Relaxed crystal structures

Ti2CBi2 (R-3m), relaxed in r2SCAN:
{"group": "R-3m", "cell": {"a": 3.259, "c": 33.519}, "sites": [["C", "3a", 0, 0, 0], ["Ti", "6c", 0, 0, 0.3656], ["Bi", "6c", 0, 0, 0.2287]]}

Ti2Pb2C (R-3m), relaxed in r2SCAN:
{"group": "R-3m", "cell": {"a": 3.204, "c": 32.891}, "sites": [["C", "3a", 0, 0, 0], ["Ti", "6c", 0, 0, 0.3667], ["Pb", "6c", 0, 0, 0.2214]]}

Ti2Ag2C (R-3m), relaxed in r2SCAN:
{"group": "R-3m", "cell": {"a": 3.047, "c": 27.662}, "sites": [["C", "3a", 0, 0, 0], ["Ti", "6c", 0, 0, 0.3749], ["Ag", "6c", 0, 0, 0.2086]]}

Ti2Ag3C (P-3m1), relaxed in r2SCAN:
{"group": "P-3m1", "cell": {"a": 3.034, "c": 11.522}, "sites": [["C", "1a", 0, 0, 0], ["Ti", "2d", "1/3", "2/3", 0.0998], ["Ag", "2d", "1/3", "2/3", 0.6999], ["Ag", "1b", 0, 0, 0.5]]}

Ti2Au2C (R-3m), relaxed in r2SCAN:
{"group": "R-3m", "cell": {"a": 3.086, "c": 26.775}, "sites": [["C", "3a", 0, 0, 0], ["Ti", "6c", 0, 0, 0.3762], ["Au", "6c", 0, 0, 0.2105]]}

Ti2Au3C (P-3m1), relaxed in r2SCAN:
{"group": "P-3m1", "cell": {"a": 3.075, "c": 11.17}, "sites": [["C", "1a", 0, 0, 0], ["Ti", "2d", "1/3", "2/3", 0.103], ["Au", "2d", "1/3", "2/3", 0.7062], ["Au", "1b", 0, 0, 0.5]]}

Ti3Au2C2 (R-3m), relaxed in PBEsol:
{"group": "R-3m", "cell": {"a": 3.056, "c": 33.944}, "sites": [["Ti", "3a", 0, 0, 0], ["C", "6c", 0, 0, 0.2956], ["Ti", "6c", 0, 0, 0.4025], ["Au", "6c", 0, 0, 0.1326]]}

Ti3Au3C2 (R-3m), relaxed in r2SCAN:
{"group": "R-3m", "cell": {"a": 3.086, "c": 40.709}, "sites": [["Ti", "3a", 0, 0, 0], ["C", "6c", 0, 0, 0.3651], ["Ti", "6c", 0, 0, 0.2752], ["Au", "6c", 0, 0, 0.1105], ["Au", "3b", 0, 0, 0.5]]}

Ti3Hg2C2 (R-3m), relaxed in r2SCAN:
{"group": "R-3m", "cell": {"a": 3.13, "c": 35.579}, "sites": [["Ti", "3a", 0, 0, 0], ["C", "6c", 0, 0, 0.297], ["Ti", "6c", 0, 0, 0.3986], ["Hg", "6c", 0, 0, 0.1307]]}

Ti3Au3C2 (R-3m), relaxed in r2SCAN:
{"group": "R-3m", "cell": {"a": 3.081, "c": 81.69}, "sites": [["Au", "6c", 0, 0, 0.3477], ["Ti", "6c", 0, 0, 0.0407], ["C", "6c", 0, 0, 0.2795], ["Ti", "6c", 0, 0, 0.403], ["C", "6c", 0, 0, 0.0855], ["Ti", "6c", 0, 0, 0.2346], ["Au", "6c", 0, 0, 0.4582], ["Au", "6c", 0, 0, 0.153]]}
